Relaxed point defects in MgBeSn2P4 (I-4)

Each is one defect in a periodic cell, named by the atoms that it adds and removes. Nearby atoms may have rearranged, and its site needn't be the most stable one. Unless it was free, the lattice is the bulk crystal's, which may come from another functional.

Mg in place of one P atom (Be6Mg7P23Sn12, charge -4, atomic moments summing to 0.5 μB), loosely relaxed in r2SCAN:
48
Lattice="2.8063 -8.4188 -5.6701 2.8063 8.4188 -5.6701 8.4188 -2.8063 5.6701" pbc="T T T"
Sn 8.079 -0.082 -8.773
Be 5.528 -2.799 -8.551
Be 5.075 2.675 -8.09
P 4.251 -4.025 -7.313
P 6.83 -1.695 -7.163
P 4.101 1.202 -6.993
Sn 5.451 -5.799 -5.933
Mg 8.396 -2.875 -5.648
Sn 5.591 -0.226 -5.556
Mg 2.864 -7.902 -5.471
P 2.505 -5.554 -4.444
P 6.987 -4.37 -4.214
P 12.816 -4.226 -4.226
P 9.737 -1.332 -4.161
P 7.22 1.184 -4.196
P 4.046 4.416 -4.169
P 4.012 -1.446 -4.041
Mg 4.932 -5.636 -3.167
Sn 5.701 2.852 -2.985
Be 8.241 -5.641 -2.918
Be 2.854 0.026 -2.859
Be 8.618 0.061 -2.87
Sn 11.084 -3.027 -2.811
Sn 5.691 -2.741 -2.492
P 6.882 -6.94 -1.745
P 4.218 1.316 -1.726
P 9.903 1.422 -1.684
P 9.603 -9.966 -1.644
P 7.165 4.387 -1.595
P 7.39 -1.005 -1.497
P 9.547 -4.56 -1.436
P 1.487 -0.946 -1.414
P 3.592 -4.676 -1.211
Sn 2.714 -2.666 -0.059
Mg 5.637 0.073 -0.063
Sn 8.529 2.847 -0.127
Sn 8.524 -8.327 0.021
Mg 5.599 -5.619 -0.026
Sn 8.399 -2.762 -0.031
Mg 11.193 0.059 -0.019
Mg 11.093 -5.977 0.236
P 6.887 1.643 1.435
P 6.819 -4.006 1.465
P 4.332 -1.497 1.451
P 9.958 -1.509 1.511
Sn 8.704 -5.427 2.59
Be 5.582 -2.756 2.713
Sn 8.334 0.014 2.768

Be in place of one P atom (Be7Mg6P23Sn12, charge +1), loosely relaxed in r2SCAN:
48
Lattice="2.8063 -8.4188 -5.6701 2.8063 8.4188 -5.6701 8.4188 -2.8063 5.6701" pbc="T T T"
Sn 8.222 -0.003 -8.659
Be 5.618 -2.768 -8.582
Be 5.276 3.029 -8.295
P 4.328 -4.052 -7.369
P 6.892 -1.642 -7.169
P 4.311 1.481 -7.229
Sn 5.094 -5.944 -5.868
Sn 5.626 -0.052 -5.728
Mg 3.058 -8.215 -5.64
Mg 8.301 -3.011 -5.615
Sn 11.199 -0.123 -5.612
Mg 8.496 2.71 -5.557
Sn 5.689 5.584 -5.604
P 3.967 -1.267 -4.285
P 6.742 -4.637 -4.176
P 12.855 -4.224 -4.226
P 7.103 1.231 -4.158
P 4.085 4.321 -4.185
P 9.582 -1.356 -4.15
Sn 5.522 -2.722 -2.963
Be 8.398 -5.667 -2.913
Sn 11.193 -2.855 -2.888
Be 2.806 -0.002 -2.909
Be 8.382 -0.015 -2.86
Sn 5.583 2.788 -2.83
Be 8.416 5.604 -2.791
Be 5.812 -5.73 -2.556
P 7.199 -7 -1.576
P 4.152 -4.446 -1.642
P 9.607 -4.376 -1.602
P 7.087 -1.288 -1.58
P 4.024 1.258 -1.595
P 9.691 1.251 -1.558
P 9.735 -9.961 -1.507
P 1.635 -1.309 -1.516
P 7.123 4.337 -1.519
Mg 11.2 -5.673 -0.155
Mg 5.545 0.014 -0.065
Sn 8.375 -2.82 -0.047
Mg 11.204 -0.025 -0.012
Sn 8.483 2.846 -0.043
P 6.864 1.575 1.403
P 9.92 -7.132 1.482
P 6.871 -4.067 1.546
P 9.898 -1.553 1.486
P 4.403 -1.529 1.564
Sn 8.354 0.046 2.742
Sn 8.42 -5.581 2.868

Be in place of one P atom (Be7Mg6P23Sn12, charge +3), relaxed in r2SCAN:
48
Lattice="2.8063 -8.4188 -5.6701 2.8063 8.4188 -5.6701 8.4188 -2.8063 5.6701" pbc="T T T"
Be 5.616 -2.855 -8.524
Be 5.244 3.071 -8.341
P 6.871 -1.513 -7.296
P 4.295 1.525 -7.272
P 4.335 -4.182 -7.171
Sn 5.605 0.026 -5.756
Sn 5.482 -5.884 -5.67
Mg 8.355 -2.852 -5.722
Sn 11.173 -0.097 -5.613
Mg 8.404 2.741 -5.554
Sn 5.63 5.547 -5.629
P 3.974 -1.207 -4.296
P 9.575 -1.32 -4.154
P 4.06 4.278 -4.167
P 6.945 -4.437 -4.116
P 12.772 -4.363 -4.129
P 7.085 1.23 -4.144
Sn 5.57 -8.466 -3.095
Be 8.454 -5.638 -2.874
Sn 11.166 -2.843 -2.882
Sn 5.533 -2.587 -2.939
Be 2.781 0.002 -2.893
Be 8.392 0.007 -2.861
Sn 5.583 2.782 -2.82
Sn 11.163 2.833 -2.815
Be 8.401 5.577 -2.764
Be 5.927 -5.434 -2.508
P 4.138 -4.38 -1.704
P 7.113 -6.957 -1.638
P 9.636 -4.361 -1.557
P 7.156 -1.263 -1.56
P 4.075 1.173 -1.559
P 9.691 -9.953 -1.497
P 1.607 -1.329 -1.537
P 9.663 1.252 -1.55
P 7.115 4.313 -1.51
Mg 11.202 -5.647 -0.098
Sn 8.387 -2.822 -0.016
Mg 5.646 -0.012 -0.032
Mg 11.179 -0.033 -0.027
Sn 8.422 2.789 -0.015
Mg 11.236 5.527 -0.04
P 9.866 -7.09 1.457
P 6.835 -4.056 1.529
P 4.435 -1.607 1.477
P 9.912 -1.553 1.509
P 6.873 1.535 1.501
Sn 8.388 -0.007 2.798

Be in place of one P atom (Be7Mg6P23Sn12, charge -1), relaxed in r2SCAN:
48
Lattice="2.8063 -8.4188 -5.6701 2.8063 8.4188 -5.6701 8.4188 -2.8063 5.6701" pbc="T T T"
Be 5.638 -2.76 -8.535
Be 5.467 2.743 -8.529
P 4.365 -4.062 -7.287
P 6.911 -1.571 -7.182
P 4.276 1.537 -7.135
Sn 5.431 -5.814 -5.817
Sn 5.616 -0.03 -5.695
Mg 8.34 -2.9 -5.628
Sn 11.205 -0.004 -5.633
Mg 2.974 -8.106 -5.482
P 7.001 -4.511 -4.181
P 12.839 -4.224 -4.157
P 4.049 -1.316 -4.193
P 7.168 1.254 -4.176
P 4.104 4.377 -4.16
P 9.653 -1.316 -4.132
Be 4.351 -6.553 -3.808
Sn 5.591 -8.409 -2.908
Be 8.381 -5.659 -2.864
Sn 5.568 -2.878 -2.889
Be 2.823 -0.023 -2.872
Sn 5.651 2.826 -2.878
Sn 11.209 -2.821 -2.8
Be 8.403 -0.018 -2.845
P 4.02 -4.429 -1.596
P 7.108 -1.319 -1.559
P 4.126 1.263 -1.631
P 9.748 -9.941 -1.466
P 7.173 -6.926 -1.524
P 9.655 -4.399 -1.541
P 9.686 1.287 -1.514
P 7.151 4.374 -1.514
P 1.561 -1.181 -1.44
Mg 5.621 -5.634 -0.051
Mg 11.22 -5.695 -0.038
Sn 2.879 -2.799 -0.001
Sn 8.401 -2.832 -0.017
Mg 5.601 0.003 -0.033
Mg 11.197 0.023 0.044
Sn 8.469 2.873 0.004
P 6.861 -4.087 1.529
P 9.926 -1.551 1.519
P 6.891 1.564 1.473
P 9.925 -7.136 1.577
P 4.409 -1.537 1.558
Sn 8.398 0.026 2.807
Sn 8.428 -5.557 2.882
Be 5.652 -2.798 2.856

Be in place of one P atom (Be7Mg6P23Sn12, charge -3), loosely relaxed in r2SCAN:
48
Lattice="2.8063 -8.4188 -5.6701 2.8063 8.4188 -5.6701 8.4188 -2.8063 5.6701" pbc="T T T"
Be 5.239 2.588 -8.653
Be 5.612 -2.746 -8.518
P 4.388 -4.038 -7.225
P 6.875 -1.497 -7.19
P 4.18 1.51 -7.115
Mg 2.823 -2.847 -5.667
Mg 8.457 -2.724 -5.735
Sn 5.584 -0.014 -5.662
Sn 5.561 -5.673 -5.637
Mg 2.779 2.886 -5.575
Mg 2.999 -8.098 -5.355
P 7.302 -4.338 -4.289
P 12.781 -4.248 -4.155
P 7.133 1.313 -4.165
P 4.055 -1.301 -4.119
P 9.679 -1.232 -4.135
P 4.125 4.444 -4.143
Be 4.277 -6.523 -3.851
Sn 5.57 -8.28 -2.905
Be 8.385 -5.626 -2.85
Sn 5.601 -3.013 -2.948
Sn 11.156 -2.834 -2.809
Be 2.78 -0.034 -2.779
Be 8.369 0.011 -2.837
Sn 5.577 2.851 -2.838
P 4.275 -5.113 -2.282
P 7.074 -1.333 -1.558
P 7.163 -6.849 -1.466
P 9.645 -4.392 -1.503
P 4.088 1.28 -1.536
P 9.664 1.292 -1.5
P 7.18 4.371 -1.537
P 9.783 -9.965 -1.405
P 1.581 -1.225 -1.334
Mg 5.495 -5.531 -0.106
Sn 8.423 -8.364 0.004
Sn 3.158 -2.928 -0.002
Sn 8.39 -2.806 0.007
Mg 5.57 -0.038 0.03
Sn 8.42 2.854 0.027
P 6.828 -4.056 1.529
P 6.887 1.531 1.531
P 9.904 -7.105 1.566
P 9.946 -1.543 1.556
P 4.38 -1.45 1.712
Sn 8.433 -5.509 2.924
Be 5.675 -2.728 2.879
Sn 8.428 0.017 2.887

Be in place of one P atom (Be7Mg6P23Sn12, charge +2, atomic moments summing to 0.6 μB), loosely relaxed in r2SCAN:
48
Lattice="2.8063 -8.4188 -5.6701 2.8063 8.4188 -5.6701 8.4188 -2.8063 5.6701" pbc="T T T"
Be 5.611 -2.811 -8.553
Be 5.264 3.05 -8.318
P 4.32 -4.097 -7.281
P 6.873 -1.601 -7.209
P 4.307 1.504 -7.249
Sn 5.243 -5.916 -5.76
Mg 8.34 -2.936 -5.653
Sn 5.612 -0.015 -5.736
Mg 2.995 -8.314 -5.633
Sn 11.189 -0.106 -5.61
Sn 5.669 5.569 -5.613
Mg 8.448 2.72 -5.543
P 3.963 -1.233 -4.287
P 6.828 -4.529 -4.157
P 12.826 -4.281 -4.184
P 4.079 4.306 -4.174
P 9.584 -1.332 -4.145
P 7.085 1.231 -4.141
Sn 5.499 -8.498 -3.033
Be 8.418 -5.646 -2.907
Sn 11.184 -2.849 -2.885
Sn 5.529 -2.643 -2.949
Be 2.795 0.006 -2.894
Be 8.389 0.001 -2.855
Sn 5.579 2.791 -2.811
Sn 11.203 2.839 -2.795
Be 8.429 5.585 -2.768
Be 5.897 -5.529 -2.51
P 4.15 -4.406 -1.67
P 7.142 -6.986 -1.62
P 9.611 -4.362 -1.586
P 7.118 -1.265 -1.565
P 4.036 1.229 -1.567
P 9.685 1.251 -1.55
P 9.731 -9.955 -1.489
P 1.627 -1.313 -1.518
P 7.125 4.331 -1.513
Mg 11.19 -5.65 -0.129
Sn 8.38 -2.813 -0.032
Mg 5.588 0.012 -0.049
Mg 11.198 -0.027 -0.015
Sn 8.465 2.827 -0.033
P 6.872 1.566 1.443
P 9.895 -7.107 1.472
P 6.865 -4.067 1.541
P 4.441 -1.581 1.522
P 9.904 -1.548 1.502
Sn 8.365 0.029 2.768

Be in place of one P atom (Be7Mg6P23Sn12, charge -2, atomic moments summing to 0.4 μB), loosely relaxed in r2SCAN:
48
Lattice="2.8063 -8.4188 -5.6701 2.8063 8.4188 -5.6701 8.4188 -2.8063 5.6701" pbc="T T T"
Be 5.608 -2.754 -8.517
Be 5.197 2.827 -8.477
P 4.357 -4.034 -7.253
P 6.864 -1.534 -7.158
P 4.201 1.501 -7.133
Sn 5.517 -5.672 -5.701
Mg 8.461 -2.76 -5.717
Sn 5.6 -0.004 -5.657
Mg 2.794 2.885 -5.577
Mg 3.092 -8.244 -5.463
P 7.264 -4.389 -4.309
P 12.798 -4.242 -4.152
P 4.055 -1.293 -4.152
P 9.668 -1.234 -4.133
P 7.131 1.317 -4.15
P 4.128 4.444 -4.133
Be 4.317 -6.492 -3.815
Sn 5.609 -2.984 -3.006
Be 8.367 -5.652 -2.861
Sn 5.524 -8.332 -2.846
Sn 11.155 -2.827 -2.83
Be 2.793 -0.046 -2.806
Be 8.359 0.011 -2.83
Sn 5.576 2.852 -2.824
P 4.303 -5.063 -2.252
P 7.045 -1.341 -1.568
P 7.137 -6.855 -1.458
P 9.629 -4.383 -1.533
P 4.072 1.268 -1.549
P 9.672 1.286 -1.502
P 7.189 4.369 -1.529
P 9.826 -9.961 -1.377
P 1.655 -1.303 -1.37
Mg 5.498 -5.518 -0.064
Sn 8.412 -8.383 0.002
Mg 11.227 -5.627 -0.033
Sn 8.385 -2.802 -0.007
Mg 5.55 -0.034 0.026
Sn 8.434 2.851 0.025
Sn 3.207 -2.967 0.059
P 9.865 -7.054 1.534
P 6.825 -4.027 1.545
P 9.948 -1.553 1.539
P 6.887 1.529 1.513
P 4.379 -1.424 1.741
Sn 8.411 -5.498 2.925
Be 5.681 -2.717 2.916
Sn 8.421 0.01 2.853

Be in place of one Sn atom (Be7Mg6P24Sn11, charge -2), loosely relaxed in r2SCAN:
48
Lattice="2.8063 -8.4188 -5.6701 2.8063 8.4188 -5.6701 8.4188 -2.8063 5.6701" pbc="T T T"
Be 5.677 -2.759 -8.425
Sn 8.326 -0.044 -8.402
Be 5.572 2.753 -8.425
P 4.339 -4.072 -7.17
P 6.727 -1.4 -7.012
P 4.506 1.399 -7.015
Sn 5.623 -5.63 -5.66
Mg 8.369 -2.769 -5.713
Be 5.615 -0.003 -5.68
Sn 11.226 0.009 -5.652
Mg 8.351 2.74 -5.65
Mg 2.872 2.767 -5.713
Sn 5.608 5.602 -5.664
Mg 2.854 -2.739 -5.609
P 4.224 -1.104 -4.316
P 7.009 1.104 -4.323
P 4.07 -6.883 -4.119
P 7.151 -4.329 -4.139
P 12.783 -4.348 -4.119
P 9.715 -1.297 -4.128
P 4.068 4.34 -4.118
Sn 5.561 -2.719 -2.93
Be 2.861 -0.052 -2.926
Be 8.367 0.031 -2.928
Sn 5.659 2.707 -2.935
Be 8.417 -5.607 -2.835
Sn 11.22 2.804 -2.834
Be 8.4 5.6 -2.838
Sn 11.323 -2.754 -2.744
P 9.688 -9.959 -1.519
P 7.142 -6.883 -1.522
P 4.093 -4.314 -1.545
P 9.706 -4.346 -1.524
P 1.555 -1.257 -1.548
P 7.136 -1.256 -1.545
P 9.678 1.248 -1.541
P 4.07 1.255 -1.546
P 7.119 4.314 -1.545
Sn 8.396 -2.811 -0.027
Mg 0.015 -0.006 0.008
Mg 5.592 -0.011 0
Sn 8.431 2.816 0.002
P 6.857 -4.095 1.512
P 9.953 -1.546 1.504
P 6.883 1.529 1.525
P 9.98 -7.15 1.551
P 4.306 -1.519 1.562
Sn 8.436 -0.005 2.837

Be in place of one Sn atom (Be7Mg6P24Sn11, charge -1, atomic moments summing to 0.5 μB), loosely relaxed in r2SCAN:
48
Lattice="2.8063 -8.4188 -5.6701 2.8063 8.4188 -5.6701 8.4188 -2.8063 5.6701" pbc="T T T"
Be 5.629 -2.767 -8.453
Sn 8.366 0.005 -8.451
Be 5.608 2.757 -8.438
P 4.329 -4.063 -7.182
P 6.645 -1.296 -7.094
P 4.582 1.289 -7.084
Sn 5.627 -5.61 -5.681
Mg 8.337 -2.731 -5.7
Mg 2.894 2.731 -5.691
Sn 5.609 5.607 -5.665
Mg 2.853 -2.746 -5.603
Mg 8.359 2.742 -5.634
Be 5.616 -0.01 -5.522
P 4.21 -1.127 -4.277
P 7.025 1.122 -4.281
P 12.774 -4.352 -4.156
P 7.144 -4.312 -4.152
P 4.08 -6.871 -4.144
P 9.709 -1.277 -4.136
P 4.074 4.332 -4.128
Sn 5.564 -2.733 -2.903
Be 2.858 -0.048 -2.904
Be 8.378 0.026 -2.898
Sn 5.649 2.714 -2.911
Be 8.418 -5.599 -2.848
Sn 11.278 -2.808 -2.794
Be 8.403 5.602 -2.829
P 9.693 -9.954 -1.526
P 7.15 -6.865 -1.516
P 9.696 -4.36 -1.518
P 4.096 -4.325 -1.527
P 1.555 -1.262 -1.543
P 7.14 -1.261 -1.538
P 9.705 1.234 -1.536
P 4.065 1.256 -1.542
P 7.099 4.334 -1.542
Sn 8.437 -8.402 0.012
Sn 8.39 -2.818 -0.018
Mg 0.018 0.001 -0.007
Mg 5.59 -0.014 -0.002
Sn 8.414 2.801 -0.007
P 6.857 -4.097 1.524
P 9.959 -1.559 1.503
P 6.873 1.528 1.519
P 9.989 -7.159 1.562
P 4.312 -1.527 1.563
Sn 8.423 -5.613 2.833
Sn 8.436 -0.001 2.821

Sn in place of one Mg atom (Be6Mg5P24Sn13, charge +2), loosely relaxed in r2SCAN:
48
Lattice="2.8063 -8.4188 -5.6701 2.8063 8.4188 -5.6701 8.4188 -2.8063 5.6701" pbc="T T T"
Sn 5.613 0.003 -11.333
Be 5.662 -2.8 -8.521
Sn 8.447 -0.051 -8.476
Be 5.565 2.807 -8.51
P 4.345 -4.025 -7.208
P 6.866 -1.539 -7.19
P 4.337 1.54 -7.202
Sn 5.655 -5.564 -5.729
Mg 8.396 -2.828 -5.674
Sn 5.594 0.002 -5.661
Mg 2.808 2.801 -5.675
Sn 11.185 0.025 -5.624
Sn 5.653 5.561 -5.619
P 4.107 -6.863 -4.158
P 12.731 -4.35 -4.152
P 9.646 -1.278 -4.153
P 7.15 1.266 -4.158
P 7.136 -4.352 -4.128
P 4.054 -1.265 -4.129
P 4.069 4.329 -4.142
Be 8.39 -0.008 -2.851
Sn 5.619 2.792 -2.852
Sn 11.172 2.771 -2.86
Be 8.426 -5.609 -2.849
Sn 5.611 -2.79 -2.839
Sn 11.179 -2.761 -2.811
Be 2.812 0.039 -2.835
Be 8.426 5.552 -2.84
P 4.069 -4.346 -1.551
P 9.693 -9.927 -1.526
P 7.162 -6.885 -1.546
P 9.682 -4.348 -1.534
P 1.546 -1.294 -1.514
P 7.144 -1.263 -1.524
P 9.675 1.233 -1.532
P 4.083 1.266 -1.526
P 7.133 4.346 -1.531
Sn 8.384 2.775 -0.055
Mg 5.605 -5.623 -0.023
Mg 11.22 -5.589 -0.002
Sn 8.416 -2.801 -0.008
Mg 5.624 0.006 -0.002
P 9.963 -7.133 1.526
P 6.878 -4.085 1.513
P 4.387 -1.542 1.54
P 9.965 -1.543 1.525
P 6.887 1.543 1.534
Sn 8.479 0.041 2.794

Sn in place of one Be atom (Be5Mg6P24Sn13, charge +2), relaxed in r2SCAN:
48
Lattice="2.8063 -8.4188 -5.6701 2.8063 8.4188 -5.6701 8.4188 -2.8063 5.6701" pbc="T T T"
Be 5.603 -2.816 -8.516
Sn 8.469 -0.07 -8.459
Sn 5.608 2.806 -8.502
P 4.343 -4.079 -7.22
P 6.865 -1.557 -7.199
P 4.159 1.379 -7.032
Sn 5.687 -5.565 -5.744
Mg 8.417 -2.823 -5.683
Mg 2.872 -2.739 -5.747
Sn 11.151 -0.061 -5.739
Sn 5.664 -0.064 -5.602
Mg 8.493 2.743 -5.591
Sn 5.565 5.685 -5.594
P 4.209 -7.052 -4.321
P 7.164 -4.35 -4.134
P 12.758 -4.359 -4.147
P 4.074 -1.289 -4.115
P 9.663 -1.275 -4.143
P 7.158 1.268 -4.118
P 4.077 4.341 -4.122
Be 8.421 -5.639 -2.855
Sn 11.141 -2.894 -2.894
Sn 5.706 -2.738 -2.857
Be 2.824 0.018 -2.84
Be 8.434 0.008 -2.835
Sn 5.631 2.816 -2.825
Sn 11.159 2.884 -2.786
Be 8.408 5.604 -2.845
P 9.674 -9.961 -1.555
P 7.134 -6.874 -1.546
P 9.641 -4.371 -1.523
P 1.562 -1.258 -1.542
P 7.193 -1.232 -1.505
P 4.104 1.261 -1.543
P 9.681 1.278 -1.528
P 7.156 4.354 -1.527
P 4.246 -4.196 -1.347
Mg 11.149 5.537 -0.081
Sn 8.432 -2.795 0.007
Mg 5.626 0.012 -0.005
Sn 8.396 2.803 -0.004
Mg 11.145 0.061 0.073
P 9.806 -6.982 1.357
P 6.871 -4.041 1.526
P 4.38 -1.527 1.532
P 9.957 -1.544 1.55
P 6.88 1.529 1.527
Sn 8.412 -0.004 2.826

Sn in place of one Be atom (Be5Mg6P24Sn13, charge +1, atomic moments summing to 0.4 μB), loosely relaxed in r2SCAN:
48
Lattice="2.8063 -8.4188 -5.6701 2.8063 8.4188 -5.6701 8.4188 -2.8063 5.6701" pbc="T T T"
Be 5.594 -2.824 -8.523
Sn 8.462 -0.071 -8.467
Sn 5.613 2.815 -8.479
P 4.344 -4.075 -7.217
P 6.845 -1.578 -7.2
P 4.146 1.375 -7.06
Sn 5.678 -5.578 -5.735
Mg 8.41 -2.826 -5.686
Mg 2.866 -2.743 -5.742
Sn 11.168 -0.042 -5.728
Sn 5.637 -0.064 -5.619
Mg 8.492 2.761 -5.592
Sn 5.591 5.686 -5.604
P 4.194 -7.031 -4.3
P 9.662 -1.275 -4.154
P 7.171 -4.361 -4.137
P 12.752 -4.363 -4.15
P 4.065 -1.288 -4.113
P 7.161 1.26 -4.143
P 4.072 4.347 -4.139
Be 8.394 -5.654 -2.854
Sn 11.117 -2.911 -2.871
Be 8.447 0.018 -2.852
Sn 5.725 -2.724 -2.835
Be 2.829 0.014 -2.838
Sn 5.635 2.814 -2.837
P 9.67 -9.972 -1.537
P 7.121 -6.866 -1.538
P 9.606 -4.411 -1.516
P 1.578 -1.236 -1.525
P 7.228 -1.191 -1.502
P 4.106 1.254 -1.545
P 9.683 1.268 -1.536
P 7.161 4.364 -1.532
P 4.267 -4.186 -1.356
Mg 11.159 5.549 -0.061
Sn 8.429 -2.795 0.005
Mg 5.629 0.007 -0.006
Sn 8.393 2.792 -0.008
Mg 11.149 0.048 0.061
P 9.83 -6.99 1.372
P 6.859 -4.024 1.526
P 9.972 -1.556 1.548
P 4.398 -1.536 1.531
P 6.86 1.537 1.53
Be 5.607 -2.807 2.829
Sn 8.405 -0.012 2.824
Sn 8.37 -5.524 2.876

Mg in place of one Sn atom (Be16Mg17P64Sn31, charge -2), relaxed in r2SCAN:
128
Lattice="11.2251 11.2251 0 -11.2251 11.2251 0 0 11.2251 11.3403" pbc="T T T"
Mg -5.609 5.615 0.007
Mg 0.003 5.618 0.005
Mg -11.219 11.23 0.007
Mg -5.606 11.236 0.006
Sn -8.418 14.023 0.005
Sn 8.414 14.03 0.005
P -1.269 4.083 1.53
P 1.266 7.149 1.538
P -4.343 7.156 1.531
P -6.888 9.697 1.518
P -1.253 9.704 1.505
P 4.344 9.691 1.513
P -9.965 12.763 1.547
P -4.359 12.784 1.532
P 1.27 12.781 1.492
P 6.884 12.753 1.543
P -6.891 15.314 1.527
P -1.271 15.289 1.476
P 4.359 15.291 1.523
P -4.349 18.373 1.528
P 1.248 18.366 1.52
P -1.271 20.919 1.523
Be -5.615 8.433 2.832
Be -0.005 8.439 2.825
Be 5.611 8.427 2.83
Sn -2.814 11.232 2.812
Sn 2.798 11.244 2.806
Be -5.623 14.038 2.836
Be -0.001 14.043 2.803
Be 5.62 14.044 2.837
Sn -2.797 16.817 2.808
Sn 2.814 16.838 2.814
Be 0.001 19.646 2.825
Sn -8.439 16.828 2.868
Sn 8.42 16.851 2.857
Sn 2.803 22.447 2.863
Sn -2.789 22.459 2.867
Be -0.003 25.269 2.86
P -1.25 7.168 4.136
P -4.339 9.69 4.143
P 1.281 9.69 4.134
P -1.268 12.77 4.128
P 4.345 12.764 4.135
P -4.341 15.296 4.139
P 1.275 15.293 4.132
P -6.879 18.378 4.145
P -1.275 18.369 4.13
P 4.346 18.375 4.142
P -4.342 20.904 4.147
P 1.253 20.896 4.14
P -6.892 12.787 4.154
P -9.973 15.3 4.187
P 6.895 15.282 4.152
P -1.25 23.986 4.181
Mg -2.799 8.422 5.66
Mg 2.802 8.42 5.67
Sn -0.005 11.218 5.659
Sn 5.616 11.228 5.67
Mg -2.804 14.034 5.662
Mg 2.811 14.036 5.662
Sn -5.623 16.82 5.671
Sn 0.001 16.834 5.659
Sn 5.626 16.834 5.667
Mg -2.797 19.646 5.668
Mg 2.804 19.652 5.66
Sn 5.596 22.447 5.666
Sn 0.063 22.463 5.719
Mg 2.763 25.214 5.721
Mg -2.763 25.305 5.713
Sn -0.07 28.039 5.72
P -1.542 9.956 7.204
P -4.081 12.503 7.183
P 1.537 12.496 7.185
P -7.171 15.57 7.207
P -1.545 15.572 7.201
P 4.072 15.568 7.196
P -9.687 18.105 7.181
P -4.081 18.11 7.18
P 1.533 18.115 7.188
P 7.143 18.13 7.188
P -7.155 21.181 7.196
P -1.548 21.184 7.193
P 4.07 21.171 7.203
P -4.066 23.723 7.183
P 1.538 23.708 7.236
P -1.561 26.81 7.242
Be -2.815 11.236 8.5
Be 2.807 11.231 8.504
Sn 0 14.033 8.508
Be 8.414 16.85 8.464
Be -2.812 16.856 8.504
Be 2.809 16.852 8.498
Sn -5.612 19.647 8.517
Sn 5.611 19.648 8.5
Sn -0.006 19.665 8.506
Be -2.805 22.462 8.534
Be 2.803 22.467 8.466
Sn -5.594 25.263 8.504
Mg -0.004 25.268 8.506
Sn 5.592 25.254 8.512
Be 2.801 28.08 8.542
Sn 0.004 30.853 8.505
P -1.536 12.488 9.819
P -4.076 15.572 9.811
P 1.543 15.574 9.814
P -7.13 18.107 9.816
P -1.53 18.104 9.819
P 4.079 18.101 9.82
P -9.689 21.183 9.816
P -4.086 21.186 9.81
P 1.541 21.196 9.812
P 7.153 21.184 9.819
P -7.143 23.717 9.812
P -1.544 23.703 9.765
P 4.073 23.711 9.823
P -4.066 26.799 9.816
P 1.561 26.805 9.77
P -1.533 29.315 9.814
Sn 2.796 19.643 11.333
Sn -2.806 19.656 11.334
Mg -0.041 22.498 11.289
Mg 5.615 22.461 11.338
Sn -2.782 25.186 11.283
Sn 2.792 25.318 11.289
Mg 0.052 28.026 11.289
Mg -5.606 28.058 11.336
Sn -2.797 30.856 11.334
Sn 2.807 30.853 11.338
